Relaxed structures: Fd-3m NdMg2(111) on Fd-3m HfMo2(111)

3 cells of NdMg2(111) on 4 of HfMo2(111), with [11-2] along [10-1]; the film is strained by +0.6% and +0.6% in the plane and −0.5% along its normal. The learned potential PET-MAD placed the film on the substrate, for up to three pairs of terminations. DFT then relaxed up to 6 Å on each side of the interface, with the rest of the substrate held and the rest of the film rigid, and the same atoms of each slab alone.

The interface (24 Hf, 36 Mg, 48 Mo and 18 Nd atoms), relaxed in r2SCAN+rVV10:
126
Lattice="10.6565 0 0 -5.3282 9.2288 0 0 0 40.32" pbc="T T F"
Hf 2.669 1.548 7.1
Hf 7.997 1.548 7.1
Hf 0.005 6.162 7.1
Hf 5.333 6.162 7.1
Mo 0.009 0.002 7.515
Mo 5.337 0.002 7.515
Mo -2.655 4.616 7.515
Mo 2.673 4.616 7.515
Hf 0.009 3.083 8.032
Hf 5.337 3.083 8.032
Hf -2.655 7.697 8.032
Hf 2.673 7.697 8.032
Mo 1.337 0.77 9.632
Mo 4.001 0.77 9.635
Mo 6.665 0.77 9.632
Mo 9.329 0.77 9.635
Mo 2.668 3.074 9.634
Mo 7.996 3.074 9.634
Mo -1.327 5.384 9.632
Mo 1.337 5.385 9.635
Mo 4.001 5.384 9.632
Mo 6.665 5.385 9.635
Mo 0.004 7.688 9.634
Mo 5.332 7.688 9.634
Hf 0.003 3.079 11.261
Hf 5.331 3.079 11.261
Hf -2.662 7.694 11.261
Hf 2.667 7.694 11.261
Mo 2.664 1.537 11.783
Mo 7.993 1.537 11.783
Mo 0 6.151 11.783
Mo 5.329 6.151 11.783
Hf 0 0 12.326
Hf 5.328 0 12.326
Hf -2.664 4.614 12.326
Hf 2.664 4.614 12.326
Mo 2.655 0.002 13.967
Mo 7.992 0.005 13.966
Mo 1.33 2.305 13.959
Mo 3.986 2.308 13.96
Mo 6.664 2.304 13.96
Mo 9.322 2.307 13.965
Mo -0.005 4.617 13.955
Mo 5.323 4.623 13.961
Mo -1.333 6.923 13.959
Mo 1.325 6.922 13.958
Mo 3.995 6.924 13.963
Mo 6.652 6.928 13.968
Hf 5.322 0.009 15.587
Hf 10.649 0.004 15.601
Hf 2.664 4.613 15.589
Hf 7.979 4.615 15.587
Mo -0.008 3.08 16.119
Mo 5.323 3.079 16.111
Mo -2.67 7.694 16.128
Mo 2.658 7.694 16.118
Hf 2.658 1.539 16.702
Hf 7.986 1.543 16.703
Hf -0.003 6.152 16.69
Hf 5.321 6.157 16.703
Mo 0.008 1.485 18.289
Mo 5.321 1.582 18.318
Mo -1.397 3.849 18.283
Mo 1.381 3.832 18.27
Mo 4.016 3.834 18.341
Mo 6.612 3.836 18.321
Mo -2.693 6.11 18.266
Mo 2.697 6.107 18.27
Mo -4.071 8.496 18.303
Mo -1.299 8.514 18.264
Mo 1.307 8.501 18.282
Mo 4.037 8.494 18.29
Mg 7.974 1.532 19.886
Mg 2.652 1.552 19.896
Mg 5.336 6.155 19.897
Nd -0.007 6.155 20.187
Mg 5.274 0.072 20.744
Mg -0.05 3.023 20.714
Mg 7.951 4.545 20.745
Mg 2.726 4.63 20.749
Mg 2.737 7.672 20.72
Mg -2.686 7.761 20.709
Nd -5.327 9.227 21.79
Nd 5.31 3.083 21.906
Mg 7.204 0.162 22.908
Mg 1.851 2.906 22.908
Mg 6.912 6.168 22.905
Nd -1.748 3.124 23.674
Nd 3.484 6.156 23.673
Nd -1.76 9.165 23.667
Mg 8.877 0.006 25.387
Mg 0.887 1.545 25.383
Mg 6.217 1.546 25.391
Mg 3.549 3.083 25.387
Mg 0.888 4.622 25.391
Mg 6.216 4.622 25.383
Mg -1.779 6.159 25.387
Mg -4.44 7.699 25.391
Mg 0.887 7.698 25.383
Nd 3.551 0.006 27.241
Nd -1.778 3.082 27.241
Nd 3.551 6.158 27.241
Mg -0.002 0.012 27.873
Mg 5.326 3.088 27.873
Mg -0.002 6.165 27.873
Nd 7.105 0.007 28.499
Nd 1.777 3.084 28.499
Nd -3.551 6.16 28.499
Mg 1.779 0.006 30.386
Mg -0.885 1.547 30.397
Mg 4.445 1.543 30.391
Mg 7.107 3.082 30.386
Mg -0.883 4.62 30.391
Mg 4.443 4.623 30.397
Mg 1.779 6.158 30.386
Mg -0.885 7.699 30.397
Mg 4.445 7.696 30.391
Nd 7.106 0.006 32.242
Nd 1.778 3.083 32.242
Nd -3.55 6.159 32.242
Mg 3.551 0.007 33.006
Mg -1.778 3.083 33.006
Mg 3.551 6.16 33.006
Nd 0.005 0 33.329
Nd 5.333 3.076 33.329
Nd 0.005 6.153 33.329

The strained slab of Fd-3m NdMg2(111) alone (36 Mg and 18 Nd atoms), relaxed in r2SCAN+rVV10:
54
Lattice="10.6565 0 0 -5.3282 9.2288 0 0 0 25.92" pbc="T T F"
Mg 2.644 1.53 6.527
Mg 7.976 1.516 6.516
Mg -0.002 3.058 6.526
Mg 2.648 4.593 6.516
Mg 7.973 4.606 6.527
Mg 5.326 6.135 6.526
Mg -2.68 7.669 6.516
Mg 2.644 7.682 6.527
Mg -0.002 9.211 6.526
Nd 5.317 3.063 8.415
Nd -0.011 6.139 8.415
Nd 5.317 9.215 8.415
Mg 1.771 3.07 8.979
Mg 7.099 6.146 8.979
Mg 1.771 9.222 8.979
Nd 8.879 3.071 9.488
Nd 3.55 6.147 9.488
Nd -1.778 9.223 9.488
Mg 0.889 1.533 11.462
Mg 6.218 1.534 11.47
Mg 3.55 3.07 11.466
Mg 0.89 4.61 11.47
Mg 6.217 4.609 11.462
Mg -1.778 6.146 11.466
Mg -4.438 7.686 11.47
Mg 0.889 7.685 11.462
Mg 3.55 9.223 11.466
Nd 8.88 3.07 13.32
Nd 3.552 6.146 13.32
Nd -1.776 9.222 13.32
Mg 10.656 -0.001 13.951
Mg 5.327 3.076 13.951
Mg -0.001 6.152 13.951
Nd 1.778 3.071 14.578
Nd -3.55 6.147 14.578
Nd 1.778 9.223 14.578
Mg -0.884 1.534 16.475
Mg 4.446 1.531 16.469
Mg 7.108 3.069 16.465
Mg -0.882 4.607 16.469
Mg 4.444 4.611 16.475
Mg 1.78 6.146 16.465
Mg -0.884 7.687 16.475
Mg 4.446 7.683 16.469
Mg -3.548 9.222 16.465
Nd 1.779 3.07 18.32
Nd -3.549 6.146 18.32
Nd 1.779 9.223 18.32
Mg 8.88 3.071 19.084
Mg 3.552 6.147 19.084
Mg -1.776 9.223 19.084
Nd 5.335 3.064 19.407
Nd 0.006 6.14 19.407
Nd -5.322 9.216 19.407

The interface (24 Hf, 36 Mg, 48 Mo and 18 Nd atoms), relaxed in r2SCAN+rVV10:
126
Lattice="10.6565 0 0 -5.3282 9.2288 0 0 0 40.32" pbc="T T F"
Hf 2.669 1.548 7.101
Hf 7.997 1.548 7.101
Hf 0.005 6.162 7.101
Hf 5.333 6.162 7.101
Mo 0.009 0.002 7.517
Mo 5.337 0.002 7.517
Mo -2.655 4.616 7.517
Mo 2.673 4.616 7.517
Hf 0.009 3.083 8.034
Hf 5.337 3.083 8.034
Hf -2.655 7.697 8.034
Hf 2.673 7.697 8.034
Mo 1.337 0.77 9.633
Mo 4.001 0.77 9.637
Mo 6.665 0.77 9.633
Mo 9.329 0.77 9.637
Mo 2.668 3.074 9.636
Mo 7.996 3.074 9.636
Mo -1.327 5.384 9.633
Mo 1.337 5.385 9.637
Mo 4.001 5.384 9.633
Mo 6.665 5.385 9.637
Mo 0.004 7.688 9.636
Mo 5.332 7.688 9.636
Hf 0.003 3.079 11.262
Hf 5.331 3.079 11.262
Hf -2.662 7.694 11.262
Hf 2.667 7.694 11.262
Mo 2.664 1.537 11.785
Mo 7.993 1.537 11.785
Mo 0 6.151 11.785
Mo 5.329 6.151 11.785
Hf 0 0 12.328
Hf 5.328 0 12.328
Hf -2.664 4.614 12.328
Hf 2.664 4.614 12.328
Mo 2.661 0.001 13.957
Mo 7.975 0.002 13.966
Mo 1.331 2.303 13.954
Mo 3.994 2.309 13.957
Mo 6.657 2.304 13.965
Mo 9.309 2.307 13.966
Mo 0.004 4.617 13.97
Mo 5.335 4.625 13.966
Mo -4.002 6.93 13.967
Mo -1.329 6.913 13.966
Mo 1.332 6.912 13.969
Mo 4.007 6.932 13.969
Hf 10.619 0.025 15.58
Hf -2.664 4.62 15.594
Hf 2.698 4.629 15.579
Hf -0.01 9.195 15.579
Mo -0.017 3.093 16.123
Mo 5.345 3.088 16.125
Mo -2.667 7.668 16.128
Mo 2.662 7.691 16.124
Hf 2.658 1.534 16.663
Hf 7.904 1.531 16.716
Hf 0.056 6.085 16.72
Hf 5.357 6.236 16.719
Mo 5.138 1.45 18.153
Mo 1.52 3.731 18.155
Mo -3.995 8.672 18.161
Mo -0.077 1.578 18.305
Mo -1.47 3.724 18.314
Mo 4.056 3.898 18.321
Mo 6.633 4.038 18.293
Mo -2.49 6.091 18.318
Mo 2.803 6.158 18.312
Mo 1.257 8.333 18.337
Mo -1.322 8.38 18.298
Mo 3.907 8.608 18.332
Mg 2.657 1.536 19.924
Nd 6.968 1.579 20.233
Nd 0.479 5.245 20.239
Nd 5.848 6.996 20.22
Mg 2.655 7.69 20.84
Mg -2.663 4.611 20.857
Nd -0.546 1.496 21.307
Nd 4.234 4.31 21.32
Nd -1.044 7.996 21.294
Mg 7.128 0.002 23.334
Mg 4.424 1.534 23.291
Mg 1.769 3.052 23.29
Mg 7.123 3.068 23.348
Mg -0.902 4.629 23.341
Mg 7.089 6.131 23.344
Mg 1.749 6.167 23.337
Mg 4.43 7.659 23.332
Mg -3.539 9.226 23.296
Nd 9.753 1.538 25.19
Nd 4.45 4.639 25.193
Nd -0.873 7.684 25.187
Mg 6.206 1.523 25.812
Mg 0.878 4.599 25.812
Mg 6.206 7.675 25.812
Nd 2.657 1.518 26.439
Nd 7.985 4.594 26.439
Nd 2.657 7.671 26.439
Mg 7.981 1.517 28.297
Mg -0.009 3.056 28.293
Mg 5.321 3.057 28.301
Mg 2.653 4.593 28.297
Mg -0.008 6.133 28.301
Mg 5.319 6.133 28.293
Mg -2.675 7.67 28.297
Mg -0.009 9.209 28.293
Mg 5.32 9.21 28.301
Nd 2.649 1.522 30.247
Nd 7.977 4.598 30.247
Nd 2.649 7.674 30.247
Mg 9.755 1.519 30.788
Mg 4.427 4.595 30.788
Mg -0.902 7.671 30.788
Nd 6.2 1.512 31.44
Nd 0.872 4.589 31.44
Nd 6.2 7.665 31.44
Mg 0.864 1.518 33.254
Mg 8.864 3.043 33.254
Mg 3.548 3.061 33.252
Mg 6.192 4.594 33.254
Mg -1.78 6.137 33.252
Mg 3.536 6.12 33.254
Mg 0.864 7.67 33.254
Mg -1.792 9.196 33.254
Mg 3.548 9.213 33.252

The strained slab of Fd-3m NdMg2(111) alone (36 Mg and 18 Nd atoms), relaxed in r2SCAN+rVV10:
54
Lattice="10.6565 0 0 -5.3282 9.2288 0 0 0 25.92" pbc="T T F"
Nd 6.23 1.55 6.563
Nd 0.902 4.626 6.563
Nd -4.426 7.702 6.563
Mg 2.66 1.518 6.866
Mg 7.988 4.595 6.866
Mg 2.66 7.671 6.866
Nd 9.77 1.528 7.672
Nd 4.442 4.604 7.672
Nd -0.886 7.68 7.672
Mg 1.783 -0.001 9.457
Mg 4.444 1.539 9.456
Mg 1.787 3.074 9.456
Mg 7.112 3.076 9.457
Mg -0.884 4.615 9.456
Mg -3.542 6.15 9.456
Mg 1.783 6.152 9.457
Mg 4.444 7.692 9.456
Mg 1.787 9.226 9.456
Nd -0.874 1.548 11.344
Nd 4.454 4.624 11.344
Nd -0.874 7.7 11.344
Mg 6.22 1.532 11.972
Mg 0.892 4.609 11.972
Mg -4.436 7.685 11.972
Nd 2.671 1.528 12.598
Nd -2.657 4.604 12.598
Nd 2.671 7.68 12.598
Mg 7.996 1.527 14.457
Mg 0.006 3.066 14.453
Mg 5.335 3.067 14.461
Mg 2.667 4.603 14.457
Mg 0.007 6.143 14.461
Mg 5.334 6.142 14.453
Mg -2.661 7.679 14.457
Mg -5.321 9.219 14.461
Mg 0.006 9.218 14.453
Nd 2.663 1.531 16.406
Nd 7.992 4.607 16.406
Nd 2.663 7.684 16.406
Mg 9.769 1.528 16.948
Mg 4.441 4.605 16.948
Mg -0.887 7.681 16.948
Nd 6.214 1.522 17.599
Nd 0.886 4.598 17.599
Nd 6.214 7.675 17.599
Mg 0.879 1.527 19.414
Mg 3.563 3.07 19.411
Mg 8.879 3.053 19.413
Mg 6.207 4.604 19.414
Mg -1.766 6.147 19.411
Mg 3.55 6.129 19.413
Mg 0.879 7.68 19.414
Mg -1.778 9.205 19.413
Mg 3.563 9.223 19.411

The interface (24 Hf, 36 Mg, 48 Mo and 18 Nd atoms), relaxed in r2SCAN+rVV10:
126
Lattice="10.6565 0 0 -5.3282 9.2288 0 0 0 40.32" pbc="T T F"
Mo -0.001 0.01 6.88
Mo 5.328 0.01 6.88
Mo -2.665 4.624 6.88
Mo 2.663 4.624 6.88
Hf 0.005 3.092 7.34
Hf 5.333 3.092 7.34
Hf -2.659 7.706 7.34
Hf 2.669 7.706 7.34
Mo 1.351 0.783 8.807
Mo 3.988 0.783 8.81
Mo 6.68 0.783 8.807
Mo 9.316 0.783 8.81
Mo 2.669 3.063 8.807
Mo 7.997 3.063 8.807
Mo -1.313 5.397 8.807
Mo 1.324 5.397 8.81
Mo 4.016 5.397 8.807
Mo 6.652 5.397 8.81
Mo 0.005 7.678 8.807
Mo 5.333 7.678 8.807
Hf 0.003 3.08 10.45
Hf 5.331 3.08 10.45
Hf -2.661 7.695 10.45
Hf 2.667 7.695 10.45
Mo 2.667 1.539 10.971
Mo 7.995 1.539 10.971
Mo 0.003 6.153 10.971
Mo 5.331 6.153 10.971
Hf 0.001 0.003 11.532
Hf 5.33 0.003 11.532
Hf -2.663 4.617 11.532
Hf 2.665 4.617 11.532
Mo 2.664 0 13.146
Mo 7.992 0 13.146
Mo -1.332 2.307 13.146
Mo 1.332 2.307 13.146
Mo 3.996 2.307 13.146
Mo 6.66 2.307 13.146
Mo 0 4.614 13.146
Mo 5.328 4.614 13.146
Mo -3.996 6.922 13.146
Mo -1.332 6.922 13.146
Mo 1.332 6.922 13.146
Mo 3.996 6.922 13.146
Hf 2.675 4.623 14.781
Hf 7.988 4.616 14.8
Hf 0.011 9.221 14.765
Hf 5.325 9.217 14.781
Mo -0.003 3.079 15.305
Mo 5.341 3.083 15.311
Mo -2.663 7.677 15.306
Mo 2.67 7.686 15.314
Hf 2.68 1.531 15.798
Hf 7.994 1.534 15.878
Hf 0.004 6.151 15.88
Hf 5.334 6.152 15.891
Mo -0.026 1.48 17.431
Mo 1.371 3.894 17.431
Mo -1.294 8.431 17.45
Mo 5.369 1.521 17.453
Mo -1.372 3.867 17.511
Mo 3.99 3.889 17.501
Mo -4.039 8.441 17.51
Mo 1.345 8.45 17.504
Mo 6.677 3.86 17.567
Mo -2.67 6.119 17.562
Mo 2.674 6.141 17.563
Mo 4.009 8.462 17.563
Hf 2.684 1.492 18.749
Hf 8.027 1.541 19.016
Hf -0.017 6.148 19.019
Hf 5.364 6.168 19.018
Mg 5.326 0.035 19.804
Mg 0.098 3.056 19.772
Mg 5.256 3.041 20.135
Mg 2.667 4.567 20.132
Mg -0.002 0.026 20.198
Mg 8.001 4.596 20.197
Mg -2.648 7.722 20.195
Mg 2.65 7.689 20.185
Mg 2.626 1.743 21.528
Nd 5.151 5.983 22.351
Mg 1.5 6.01 22.706
Nd -0.266 2.878 22.753
Mg 6.942 2.877 22.778
Nd -0.248 9.071 22.775
Mg -3.824 8.914 23.005
Nd -1.942 5.992 23.438
Nd 3.336 9.062 23.413
Nd 3.502 3.168 24.023
Mg 0.734 1.461 25.516
Mg 6.061 1.46 25.508
Mg 8.723 2.997 25.512
Mg 0.733 4.536 25.508
Mg 6.063 4.537 25.516
Mg 3.395 6.073 25.512
Mg 0.734 7.613 25.516
Mg 6.061 7.612 25.508
Mg -1.933 9.15 25.512
Nd 3.397 2.997 27.366
Nd -1.932 6.073 27.366
Nd 3.397 9.149 27.366
Mg -0.156 3.003 27.997
Mg 5.172 6.079 27.997
Mg -0.156 9.155 27.997
Nd 6.951 2.998 28.624
Nd 1.623 6.074 28.624
Nd -3.705 9.151 28.624
Mg 4.289 1.461 30.521
Mg 9.619 1.458 30.515
Mg 1.625 2.996 30.511
Mg -1.039 4.537 30.521
Mg 4.291 4.534 30.515
Mg 6.953 6.073 30.511
Mg -1.037 7.61 30.515
Mg 4.289 7.614 30.521
Mg 1.625 9.149 30.511
Nd 6.952 2.997 32.367
Nd 1.624 6.073 32.367
Nd -3.704 9.15 32.367
Mg 3.397 2.998 33.13
Mg -1.932 6.074 33.13
Mg 3.397 9.15 33.13
Nd -0.149 2.991 33.454
Nd 5.179 6.067 33.454
Nd -0.149 9.143 33.454
